Relaxed structures from a DFT study of BuPO3H2 adsorbed on hydroxylated anatase TiO2(001), with 4.7 terminal OH per nm²

They can include metastable forms and reference structures, such as a clean host or a free molecule. Learned potentials proposed many of the starting structures, and made any amorphous part.

A slab (C4H23O81PTi36), relaxed in r2SCAN+rVV10 with the first 63 atoms held:
145
Lattice="11.3252 0 0 0 11.3252 0 0 0 36" pbc="T T F"
H 8.209 0.358 5
H 1.219 0.565 5.51
H 5.074 3.08 5.616
O 7.602 0.597 5.709
H 11.316 2.146 5.725
O 0.296 0.587 5.818
O 3.492 0.589 5.821
H 3.692 1.567 5.768
H 7.426 2.144 5.76
O 11.254 3.138 5.788
O 4.137 3.077 5.883
O 7.269 3.125 5.881
O 0.017 5.879 6.621
O 3.733 5.895 6.627
O 7.56 5.909 6.598
O 11.28 9.149 6.622
O 3.805 9.166 6.598
O 7.571 9.197 6.658
Ti 11.31 4.165 7.205
Ti 3.755 10.856 7.22
Ti 7.536 10.867 7.233
Ti 3.772 4.221 7.28
Ti 7.527 4.213 7.252
Ti 11.322 10.812 7.269
Ti -0.001 7.499 7.414
Ti 3.772 7.538 7.405
Ti 7.549 7.511 7.417
O 9.453 11.131 7.65
O 5.666 11.151 7.643
O 1.909 3.917 7.657
O 9.411 4.004 7.693
O 5.644 4.198 7.778
O 5.663 7.532 7.775
O 9.434 7.519 7.785
O 1.884 7.566 7.78
O 1.871 10.9 7.752
O 3.765 3.738 9.233
O 7.541 3.722 9.218
O 11.323 3.737 9.187
O 7.551 11.246 9.197
O 11.315 11.25 9.237
O 3.781 11.277 9.204
O 3.774 7.502 9.328
O 7.546 7.479 9.333
O 11.324 7.494 9.337
Ti 1.874 3.714 9.639
Ti 9.431 3.734 9.633
Ti 5.655 11.305 9.639
Ti 9.438 11.298 9.65
Ti 5.659 3.75 9.663
Ti 1.887 7.501 9.727
Ti 5.658 7.518 9.728
Ti 9.437 7.51 9.728
Ti 1.89 11.271 9.658
O 1.877 1.839 10.058
O 5.665 1.846 10.059
O 9.434 1.844 10.06
O 1.883 5.615 10.093
O 5.657 5.631 10.125
O 9.435 5.617 10.103
O 1.894 9.389 10.119
O 5.66 9.404 10.093
O 9.427 9.398 10.096
O 1.945 3.713 11.648
O 9.376 3.723 11.649
O 1.919 11.288 11.638
O 5.659 11.287 11.63
O 9.404 11.299 11.63
O 5.667 3.735 11.695
O 1.843 7.496 11.715
O 5.66 7.534 11.674
O 9.486 7.507 11.708
Ti 9.385 1.863 12.045
Ti 5.647 9.419 12.037
Ti 9.499 9.411 12.048
Ti 1.95 1.829 12.063
Ti 5.659 1.858 12.074
Ti 1.874 5.566 12.112
Ti 5.67 5.628 12.108
Ti 9.463 5.587 12.122
Ti 1.822 9.395 12.065
O 11.308 1.839 12.42
O 7.555 9.39 12.434
O 11.32 9.514 12.446
O 3.803 1.793 12.495
O 7.535 1.77 12.487
O 0.013 5.505 12.51
O 3.774 5.671 12.525
O 7.553 5.654 12.534
O 3.756 9.405 12.451
O 1.913 1.737 13.995
O 5.663 5.982 14.028
O 5.663 9.389 14.005
O 1.853 9.52 14.037
O 9.451 9.488 14.011
O 5.676 1.716 14.051
O 9.391 1.896 14.052
O 1.93 5.564 14.136
O 9.426 5.632 14.088
Ti 11.306 1.724 14.3
Ti 3.744 9.433 14.34
Ti 7.551 9.421 14.307
Ti 3.779 1.454 14.513
Ti 7.546 1.465 14.475
Ti 0.001 5.883 14.544
Ti 7.558 6.046 14.501
Ti 3.759 6.067 14.478
O 0.048 7.583 14.498
Ti 11.308 9.541 14.525
O 11.31 0.046 14.892
O 7.547 11.113 15.041
O 3.681 7.753 15.071
O 7.665 7.763 15.128
O 3.807 11.089 15.117
O 0.18 3.388 15.223
H 1.102 3.475 15.509
O 3.747 2.474 15.961
O 7.452 2.462 16.049
H 3.851 3.468 16.02
H 7.475 4.048 16.037
O 4.126 5.007 15.962
O 7.362 5.037 15.951
H 5.058 5.073 16.229
O 11.067 9.274 16.416
O 11.19 5.735 16.452
H 6.687 2.245 16.598
H 8.473 8.126 16.579
H 10.994 4.833 16.735
H 10.019 0.157 17.31
H 11.052 6.696 17.45
O 8.785 8.65 17.36
P 10.32 8.78 17.645
H 0.514 1.811 17.743
O 10.909 7.467 18.18
C 9.788 0.028 18.373
H 8.702 11.257 18.442
C 0.38 1.646 18.816
H 9.607 2.102 18.849
C 10.428 10.049 18.882
H 1.085 0.869 19.116
C 10.261 1.27 19.126
H 0.172 10.177 19.073
H 0.67 2.562 19.334
H 9.966 9.703 19.809
H 10.133 1.122 20.204

A slab (C4H23O81PTi36), relaxed in r2SCAN+rVV10 with the first 63 atoms held:
145
Lattice="11.3252 0 0 0 11.3252 0 0 0 36" pbc="T T F"
H 8.209 0.358 5
H 1.219 0.565 5.51
H 5.074 3.08 5.616
O 7.602 0.597 5.709
H 11.316 2.146 5.725
O 0.296 0.587 5.818
O 3.492 0.589 5.821
H 3.692 1.567 5.768
H 7.426 2.144 5.76
O 11.254 3.138 5.788
O 4.137 3.077 5.883
O 7.269 3.125 5.881
O 0.017 5.879 6.621
O 3.733 5.895 6.627
O 7.56 5.909 6.598
O 11.28 9.149 6.622
O 3.805 9.166 6.598
O 7.571 9.197 6.658
Ti 11.31 4.165 7.205
Ti 3.755 10.856 7.22
Ti 7.536 10.867 7.233
Ti 3.772 4.221 7.28
Ti 7.527 4.213 7.252
Ti 11.322 10.812 7.269
Ti -0.001 7.499 7.414
Ti 3.772 7.538 7.405
Ti 7.549 7.511 7.417
O 9.453 11.131 7.65
O 5.666 11.151 7.643
O 1.909 3.917 7.657
O 9.411 4.004 7.693
O 5.644 4.198 7.778
O 5.663 7.532 7.775
O 9.434 7.519 7.785
O 1.884 7.566 7.78
O 1.871 10.9 7.752
O 3.765 3.738 9.233
O 7.541 3.722 9.218
O 11.323 3.737 9.187
O 7.551 11.246 9.197
O 11.315 11.25 9.237
O 3.781 11.277 9.204
O 3.774 7.502 9.328
O 7.546 7.479 9.333
O 11.324 7.494 9.337
Ti 1.874 3.714 9.639
Ti 9.431 3.734 9.633
Ti 5.655 11.305 9.639
Ti 9.438 11.298 9.65
Ti 5.659 3.75 9.663
Ti 1.887 7.501 9.727
Ti 5.658 7.518 9.728
Ti 9.437 7.51 9.728
Ti 1.89 11.271 9.658
O 1.877 1.839 10.058
O 5.665 1.846 10.059
O 9.434 1.844 10.06
O 1.883 5.615 10.093
O 5.657 5.631 10.125
O 9.435 5.617 10.103
O 1.894 9.389 10.119
O 5.66 9.404 10.093
O 9.427 9.398 10.096
O 1.943 3.718 11.641
O 1.911 11.299 11.648
O 5.642 11.28 11.615
O 9.403 11.3 11.629
O 5.658 3.729 11.693
O 9.372 3.721 11.657
O 1.845 7.506 11.709
O 5.664 7.527 11.692
O 9.47 7.51 11.706
Ti 5.647 9.41 12.038
Ti 5.644 1.839 12.058
Ti 1.941 1.852 12.054
Ti 9.366 1.859 12.055
Ti 1.876 5.586 12.108
Ti 5.671 5.607 12.118
Ti 9.461 5.59 12.126
Ti 1.814 9.403 12.063
Ti 9.491 9.411 12.05
O 11.315 1.838 12.433
O 3.752 9.415 12.45
O 7.549 9.409 12.44
O 11.314 9.516 12.442
O 3.778 1.801 12.501
O 7.521 1.776 12.464
O 0.009 5.523 12.479
O 3.791 5.686 12.521
O 7.543 5.665 12.56
O 5.664 1.568 13.988
O 9.36 1.831 14.045
O 5.654 9.403 14.008
O 1.847 9.501 14.035
O 9.447 9.479 14.014
O 1.912 1.889 14.054
O 1.918 5.619 14.068
O 9.45 5.641 14.083
O 5.652 5.771 14.117
Ti 0.027 1.754 14.296
Ti 3.739 9.44 14.332
Ti 7.548 9.411 14.319
Ti 7.534 1.421 14.456
Ti 3.792 1.468 14.513
Ti 0.036 5.891 14.525
Ti 7.575 6.008 14.539
Ti 3.785 6.051 14.489
O 0.018 7.595 14.508
Ti 11.303 9.55 14.524
O 11.313 0.065 14.861
O 3.698 7.74 15.042
O 11.139 3.479 15.15
O 7.641 7.739 15.118
O 3.75 11.101 15.108
O 7.56 11.077 15.081
H 10.194 3.577 15.339
O 4.029 2.494 15.944
O 7.227 2.484 15.946
H 3.921 3.488 16.032
O 7.611 5.035 16.011
H 7.508 4.048 16.081
O 3.71 5.041 16.054
H 6.292 2.457 16.221
O 11.11 9.305 16.427
O 0.154 5.767 16.458
H 2.912 5.207 16.574
H 8.502 8.095 16.557
H 0.1 4.854 16.764
O 8.813 8.642 17.321
H 11.183 6.708 17.416
H 10.781 0.29 17.515
P 10.343 8.775 17.631
H 9.076 0.035 17.819
H 10.667 2.748 17.948
H 8.919 2.582 18.12
O 10.935 7.46 18.15
C 10.057 0.071 18.305
C 9.865 2.553 18.666
C 10.389 10.021 18.901
C 10.073 1.197 19.331
H 0.069 10.013 19.33
H 9.86 3.366 19.394
H 9.688 9.737 19.69
H 11.028 1.189 19.867
H 9.295 1.025 20.081

A slab (C4H23O81PTi36), relaxed in r2SCAN+rVV10 with the first 63 atoms held:
145
Lattice="11.3252 0 0 0 11.3252 0 0 0 36" pbc="T T F"
H 8.209 0.358 5
H 1.219 0.565 5.51
H 5.074 3.08 5.616
O 7.602 0.597 5.709
H 11.316 2.146 5.725
O 0.296 0.587 5.818
O 3.492 0.589 5.821
H 3.692 1.567 5.768
H 7.426 2.144 5.76
O 11.254 3.138 5.788
O 4.137 3.077 5.883
O 7.269 3.125 5.881
O 0.017 5.879 6.621
O 3.733 5.895 6.627
O 7.56 5.909 6.598
O 11.28 9.149 6.622
O 3.805 9.166 6.598
O 7.571 9.197 6.658
Ti 11.31 4.165 7.205
Ti 3.755 10.856 7.22
Ti 7.536 10.867 7.233
Ti 3.772 4.221 7.28
Ti 7.527 4.213 7.252
Ti 11.322 10.812 7.269
Ti -0.001 7.499 7.414
Ti 3.772 7.538 7.405
Ti 7.549 7.511 7.417
O 9.453 11.131 7.65
O 5.666 11.151 7.643
O 1.909 3.917 7.657
O 9.411 4.004 7.693
O 5.644 4.198 7.778
O 5.663 7.532 7.775
O 9.434 7.519 7.785
O 1.884 7.566 7.78
O 1.871 10.9 7.752
O 3.765 3.738 9.233
O 7.541 3.722 9.218
O 11.323 3.737 9.187
O 7.551 11.246 9.197
O 11.315 11.25 9.237
O 3.781 11.277 9.204
O 3.774 7.502 9.328
O 7.546 7.479 9.333
O 11.324 7.494 9.337
Ti 1.874 3.714 9.639
Ti 9.431 3.734 9.633
Ti 5.655 11.305 9.639
Ti 9.438 11.298 9.65
Ti 5.659 3.75 9.663
Ti 1.887 7.501 9.727
Ti 5.658 7.518 9.728
Ti 9.437 7.51 9.728
Ti 1.89 11.271 9.658
O 1.877 1.839 10.058
O 5.665 1.846 10.059
O 9.434 1.844 10.06
O 1.883 5.615 10.093
O 5.657 5.631 10.125
O 9.435 5.617 10.103
O 1.894 9.389 10.119
O 5.66 9.404 10.093
O 9.427 9.398 10.096
O 9.484 3.725 11.65
O 1.883 11.276 11.647
O 5.635 11.296 11.62
O 9.456 11.298 11.631
O 1.87 3.727 11.675
O 5.595 3.724 11.669
O 1.887 7.514 11.676
O 5.696 7.518 11.714
O 9.388 7.507 11.706
Ti 9.479 1.865 12.043
Ti 1.901 9.405 12.048
Ti 9.371 9.411 12.05
Ti 5.59 1.838 12.061
Ti 1.879 1.85 12.069
Ti 1.87 5.615 12.101
Ti 5.664 5.584 12.119
Ti 9.405 5.59 12.122
Ti 5.729 9.412 12.063
O 7.556 1.842 12.416
O 11.317 9.383 12.439
O 0.001 1.773 12.482
O 3.737 1.793 12.486
O 7.527 5.527 12.519
O 11.313 5.648 12.531
O 3.767 5.672 12.527
O 3.793 9.414 12.455
O 7.553 9.502 12.457
O 1.862 1.688 14.035
O 5.623 1.736 13.991
O 1.876 5.952 14.025
O 1.886 9.379 14.016
O 5.698 9.513 14.036
O 9.421 9.48 14.011
O 9.473 1.889 14.053
O 5.609 5.575 14.146
O 9.439 5.639 14.087
Ti 7.558 1.72 14.292
Ti 0.002 9.414 14.312
Ti 3.814 9.434 14.343
Ti 3.757 1.45 14.501
Ti 11.318 1.456 14.469
Ti 7.539 5.881 14.549
Ti 11.308 6.043 14.503
Ti 3.779 6.067 14.483
Ti 7.582 9.534 14.547
O 7.49 7.588 14.576
O 7.54 0.039 14.872
O 11.316 11.105 15.044
O 3.856 7.75 15.072
O 11.203 7.758 15.133
O 3.744 11.088 15.124
O 7.351 3.386 15.2
H 6.425 3.481 15.467
O 3.752 2.49 15.931
O 0.128 2.469 16.026
H 3.661 3.487 16.001
H 0.068 4.053 16.037
O 0.162 5.044 15.96
O 3.424 5.021 15.982
H 2.499 5.103 16.268
O 7.672 5.674 16.442
H 0.924 2.275 16.539
O 7.912 9.356 16.454
H 10.384 8.038 16.611
H 7.873 4.772 16.719
H 7.549 0.352 17.326
H 7.736 6.657 17.407
O 10.078 8.465 17.45
P 8.549 8.72 17.682
H 5.122 0.662 17.775
H 5.919 2.227 17.752
O 7.816 7.445 18.122
C 7.214 0.582 18.341
C 5.863 1.279 18.289
H 7.967 1.249 18.777
H 6.341 9.993 18.824
H 9.344 10.516 18.985
C 8.494 9.835 19.072
C 7.175 10.619 19.158
H 5.485 1.491 19.292
H 8.663 9.215 19.956
H 6.974 10.858 20.206

A slab (C4H23O81PTi36), relaxed in r2SCAN+rVV10 with the first 63 atoms held:
145
Lattice="11.3252 0 0 0 11.3252 0 0 0 36" pbc="T T F"
H 8.209 0.358 5
H 1.219 0.565 5.51
H 5.074 3.08 5.616
O 7.602 0.597 5.709
H 11.316 2.146 5.725
O 0.296 0.587 5.818
O 3.492 0.589 5.821
H 3.692 1.567 5.768
H 7.426 2.144 5.76
O 11.254 3.138 5.788
O 4.137 3.077 5.883
O 7.269 3.125 5.881
O 0.017 5.879 6.621
O 3.733 5.895 6.627
O 7.56 5.909 6.598
O 11.28 9.149 6.622
O 3.805 9.166 6.598
O 7.571 9.197 6.658
Ti 11.31 4.165 7.205
Ti 3.755 10.856 7.22
Ti 7.536 10.867 7.233
Ti 3.772 4.221 7.28
Ti 7.527 4.213 7.252
Ti 11.322 10.812 7.269
Ti -0.001 7.499 7.414
Ti 3.772 7.538 7.405
Ti 7.549 7.511 7.417
O 9.453 11.131 7.65
O 5.666 11.151 7.643
O 1.909 3.917 7.657
O 9.411 4.004 7.693
O 5.644 4.198 7.778
O 5.663 7.532 7.775
O 9.434 7.519 7.785
O 1.884 7.566 7.78
O 1.871 10.9 7.752
O 3.765 3.738 9.233
O 7.541 3.722 9.218
O 11.323 3.737 9.187
O 7.551 11.246 9.197
O 11.315 11.25 9.237
O 3.781 11.277 9.204
O 3.774 7.502 9.328
O 7.546 7.479 9.333
O 11.324 7.494 9.337
Ti 1.874 3.714 9.639
Ti 9.431 3.734 9.633
Ti 5.655 11.305 9.639
Ti 9.438 11.298 9.65
Ti 5.659 3.75 9.663
Ti 1.887 7.501 9.727
Ti 5.658 7.518 9.728
Ti 9.437 7.51 9.728
Ti 1.89 11.271 9.658
O 1.877 1.839 10.058
O 5.665 1.846 10.059
O 9.434 1.844 10.06
O 1.883 5.615 10.093
O 5.657 5.631 10.125
O 9.435 5.617 10.103
O 1.894 9.389 10.119
O 5.66 9.404 10.093
O 9.427 9.398 10.096
O 1.89 11.289 11.647
O 5.658 11.296 11.623
O 9.434 11.29 11.626
O 1.878 3.725 11.674
O 5.667 3.731 11.691
O 9.427 3.728 11.683
O 1.882 7.509 11.68
O 5.658 7.521 11.694
O 9.432 7.508 11.69
Ti 1.886 9.41 12.039
Ti 5.657 9.418 12.03
Ti 9.432 9.409 12.027
Ti 1.893 1.849 12.103
Ti 5.663 1.844 12.1
Ti 9.436 1.847 12.097
Ti 1.882 5.601 12.098
Ti 5.654 5.597 12.115
Ti 9.429 5.588 12.121
O 3.771 9.432 12.432
O 7.546 9.427 12.425
O 11.321 9.421 12.429
O 3.777 1.85 12.541
O 7.554 1.838 12.522
O 11.323 1.837 12.523
O 3.772 5.633 12.525
O 11.315 5.625 12.546
O 7.539 5.643 12.572
O 5.68 1.546 14.032
O 9.438 1.54 14.039
O 1.877 1.592 14.046
O 1.889 5.927 14.024
O 1.88 9.381 13.992
O 5.663 9.408 13.98
O 9.433 9.382 13.976
O 5.63 5.79 14.101
O 9.439 5.796 14.096
Ti 7.547 9.387 14.343
Ti 11.319 9.392 14.346
Ti 3.772 9.416 14.352
Ti 0.007 1.378 14.492
Ti 3.781 1.405 14.527
Ti 7.546 1.365 14.498
Ti 7.542 6.047 14.54
Ti 0.002 6.07 14.51
Ti 3.772 6.084 14.498
O 7.543 7.734 15.125
O 11.299 7.743 15.136
O 3.784 7.755 15.12
O 7.573 11.014 15.146
O 11.311 11.027 15.137
O 3.764 11.028 15.158
O 3.829 2.458 15.919
O 7.567 2.48 15.912
O 11.303 2.507 15.901
H 0.211 4.013 15.884
H 7.389 4.018 15.92
H 3.796 3.451 16.012
O 0.205 5.021 15.978
O 3.52 5.006 15.975
O 7.483 5.016 16.012
H 2.625 5.057 16.345
H 8.267 2.493 16.632
H 10.601 2.526 16.623
H 10.979 5.067 17.502
H 7.816 5.026 17.612
O 9.45 2.835 17.662
O 10.666 4.94 18.443
O 8.108 4.822 18.546
P 9.432 3.994 18.632
H 10.84 1.816 20.008
C 9.523 3.492 20.336
H 0.343 3.305 20.422
H 8.625 2.901 20.539
C 10.79 2.697 20.655
H 9.459 4.397 20.947
H 0.854 0.579 21.829
C 10.843 2.263 22.116
H 1.674 2.082 22.243
H 9.961 1.654 22.343
C 0.784 1.482 22.44
H 10.778 3.148 22.756
H 0.809 1.179 23.487

The free adsorbate (C4H11O3P), relaxed in r2SCAN+rVV10:
19
C4H11O3P
C 1.212 2.251 0.752
C -0.261 1.862 0.702
C -0.557 0.679 -0.218
C 0.119 -0.616 0.234
P -0.271 -1.998 -0.83
O 0.042 -1.882 -2.26
O 0.471 -3.218 -0.103
O -1.827 -2.236 -0.529
H 1.826 1.464 1.191
H 1.596 2.451 -0.251
H 1.36 3.15 1.351
H -0.848 2.718 0.359
H -0.617 1.632 1.712
H -1.637 0.519 -0.263
H -0.232 0.913 -1.236
H 1.208 -0.524 0.225
H -0.175 -0.883 1.254
H 0.882 -3.796 -0.756
H -2.29 -2.489 -1.335
